Relaxed structures: Fm-3m Au(111) on Pnma LaAsTe(001)

9 cells of Au(111) on 2 of LaAsTe(001), with [1-10] along [010]; the film is strained by +4.6% and −4.1% in the plane and −0.3% along its normal. The learned potential PET-MAD placed the film on the substrate, for up to three pairs of terminations. DFT then relaxed up to 6 Å on each side of the interface, with the rest of the substrate held and the rest of the film rigid, and the same atoms of each slab alone.

The interface (As20Au45La20Te20), relaxed in r2SCAN+rVV10:
105
Lattice="-8.3667 0 0 -4.1834 -7.8981 0 0 0 50.4" pbc="T T F"
Te -7.319 -4.642 7.149
Te -3.135 -4.642 7.149
La -9.404 -2.45 7.736
La -5.221 -2.45 7.736
As -9.415 -7.299 8.371
As -5.231 -7.299 8.371
As -7.319 -0.664 9.283
As -3.136 -0.664 9.283
La -7.321 -5.771 10.433
La -3.137 -5.771 10.433
Te -9.412 -3.367 10.679
Te -5.228 -3.367 10.679
Te -9.413 -7.169 12.55
Te -5.229 -7.169 12.55
La -7.321 -1.764 12.496
La -3.138 -1.764 12.496
As -7.321 -4.647 13.712
As -3.138 -4.647 13.712
As -9.413 -3.251 14.511
As -5.229 -3.251 14.511
La -9.413 -6.134 15.726
La -5.229 -6.134 15.726
Te -7.321 -0.729 15.672
Te -3.138 -0.729 15.672
Te -7.321 -4.678 17.73
Te -3.138 -4.678 17.73
La -9.413 -2.185 17.677
La -5.229 -2.185 17.677
As -9.413 -7.2 18.892
As -5.229 -7.2 18.892
As -7.321 -0.698 19.691
As -3.138 -0.698 19.691
La -7.321 -5.713 20.906
La -3.138 -5.713 20.906
Te -9.413 -3.22 20.853
Te -5.229 -3.22 20.853
Te -9.413 -7.169 22.91
Te -5.229 -7.169 22.91
La -7.321 -1.764 22.857
La -3.138 -1.764 22.857
As -7.321 -4.647 24.072
As -3.138 -4.647 24.072
As -9.413 -3.251 24.871
As -5.229 -3.251 24.871
Te -7.321 -0.729 26.033
Te -3.138 -0.729 26.033
La -9.413 -6.134 26.086
La -5.229 -6.134 26.086
La -9.405 -2.179 28.034
La -5.221 -2.183 28.035
Te -7.321 -4.629 28.051
Te -3.129 -4.635 28.055
As -9.399 -7.269 29.216
As -5.219 -7.278 29.236
As -3.135 -0.751 30.094
As -7.3 -0.749 30.089
La -7.306 -5.765 31.106
La -3.111 -5.759 31.117
Te -5.208 -3.282 31.284
Te -9.387 -3.161 31.43
Au -5.132 -7.168 33.526
Au -7.902 -1.904 33.61
Au -2.338 -1.901 33.634
Au -10.722 -7.342 33.697
Au -7.906 -7.346 33.733
Au -9.318 -4.909 33.652
Au -5.126 -1.986 33.686
Au -6.531 -4.65 33.874
Au -3.733 -4.63 33.899
Au -0.963 -1.068 36.046
Au -6.548 -6.381 36.12
Au -3.767 -6.392 36.112
Au -9.343 -6.349 36.108
Au -7.963 -3.682 36.065
Au -2.34 -3.687 36.089
Au -6.552 -1.11 36.069
Au -3.746 -1.127 36.075
Au -5.16 -3.698 36.163
Au -10.77 -5.413 38.422
Au -7.981 -5.413 38.422
Au -5.192 -5.413 38.422
Au -9.376 -2.78 38.422
Au -6.587 -2.78 38.422
Au -3.798 -2.78 38.422
Au -7.981 -0.148 38.422
Au -5.192 -0.148 38.422
Au -2.403 -0.148 38.422
Au -10.768 -7.106 40.786
Au -7.979 -7.106 40.786
Au -5.19 -7.106 40.786
Au -9.373 -4.474 40.786
Au -6.584 -4.474 40.786
Au -3.795 -4.474 40.786
Au -7.979 -1.841 40.786
Au -5.19 -1.841 40.786
Au -2.401 -1.841 40.786
Au -9.369 -6.15 43.204
Au -6.58 -6.15 43.204
Au -3.791 -6.15 43.204
Au -7.974 -3.517 43.204
Au -5.185 -3.517 43.204
Au -2.396 -3.517 43.204
Au -6.58 -0.885 43.204
Au -3.791 -0.885 43.204
Au -1.002 -0.885 43.204

The strained slab of Fm-3m Au(111) alone (Au45), relaxed in r2SCAN+rVV10:
45
Lattice="-8.3667 0 0 -4.1834 -7.8981 0 0 0 23.04" pbc="T T F"
Au -10.719 -7.338 6.829
Au -7.93 -7.338 6.829
Au -5.141 -7.338 6.829
Au -9.325 -4.705 6.829
Au -6.536 -4.705 6.829
Au -3.747 -4.705 6.829
Au -7.93 -2.073 6.829
Au -5.141 -2.073 6.829
Au -2.352 -2.073 6.829
Au -9.298 -6.368 9.194
Au -6.509 -6.368 9.194
Au -3.72 -6.368 9.194
Au -7.903 -3.735 9.194
Au -5.114 -3.735 9.194
Au -2.326 -3.735 9.194
Au -6.509 -1.102 9.194
Au -3.72 -1.102 9.194
Au -0.931 -1.102 9.194
Au -10.7 -5.424 11.518
Au -7.911 -5.424 11.518
Au -5.122 -5.424 11.518
Au -9.305 -2.791 11.518
Au -6.516 -2.791 11.518
Au -3.727 -2.791 11.518
Au -7.911 -0.158 11.518
Au -5.122 -0.158 11.518
Au -2.333 -0.158 11.518
Au -10.697 -7.117 13.881
Au -7.908 -7.117 13.881
Au -5.119 -7.117 13.881
Au -9.303 -4.484 13.881
Au -6.514 -4.484 13.881
Au -3.725 -4.484 13.881
Au -7.908 -1.851 13.881
Au -5.119 -1.851 13.881
Au -2.33 -1.851 13.881
Au -9.298 -6.16 16.3
Au -6.509 -6.16 16.3
Au -3.72 -6.16 16.3
Au -7.904 -3.528 16.3
Au -5.115 -3.528 16.3
Au -2.326 -3.528 16.3
Au -6.509 -0.895 16.3
Au -3.72 -0.895 16.3
Au -0.932 -0.895 16.3
